Relaxed crystal structures

Mg2Nb3Si3 (P63/mcm), relaxed in PBE:
{"group": "P6_3/mcm", "cell": {"a": 7.563, "c": 5.281}, "sites": [["Mg", "4d", "1/3", "2/3", 0], ["Nb", "6g", 0.2436, 0, 0.25], ["Si", "6g", 0.608, 0, 0.25]]}

Zr2Nb3Si3 (P63/mcm), relaxed in r2SCAN:
{"group": "P6_3/mcm", "cell": {"a": 7.72, "c": 5.392}, "sites": [["Zr", "4d", "1/3", "2/3", 0], ["Nb", "6g", 0.2511, 0, 0.25], ["Si", "6g", 0.6148, 0, 0.25]]}

Y3Ta2Si3 (P63/mcm), relaxed in r2SCAN:
{"group": "P6_3/mcm", "cell": {"a": 8.161, "c": 5.578}, "sites": [["Ta", "4d", "1/3", "2/3", 0], ["Y", "6g", 0.2514, 0, 0.25], ["Si", "6g", 0.5966, 0, 0.25]]}

Y3Mo2Si3 (P63/mcm), relaxed in r2SCAN:
{"group": "P6_3/mcm", "cell": {"a": 8.078, "c": 5.439}, "sites": [["Mo", "4d", "1/3", "2/3", 0], ["Y", "6g", 0.2539, 0, 0.25], ["Si", "6g", 0.597, 0, 0.25]]}

Ce3Ta2Si3 (P63/mcm), relaxed in PBE:
{"group": "P6_3/mcm", "cell": {"a": 8.252, "c": 5.513}, "sites": [["Ta", "4d", "1/3", "2/3", 0], ["Ce", "6g", 0.2448, 0, 0.25], ["Si", "6g", 0.5917, 0, 0.25]]}

Y3Nb2Si3 (P63/mcm), relaxed in PBE:
{"group": "P6_3/mcm", "cell": {"a": 8.186, "c": 5.609}, "sites": [["Nb", "4d", "1/3", "2/3", 0], ["Y", "6g", 0.2505, 0, 0.25], ["Si", "6g", 0.5959, 0, 0.25]]}
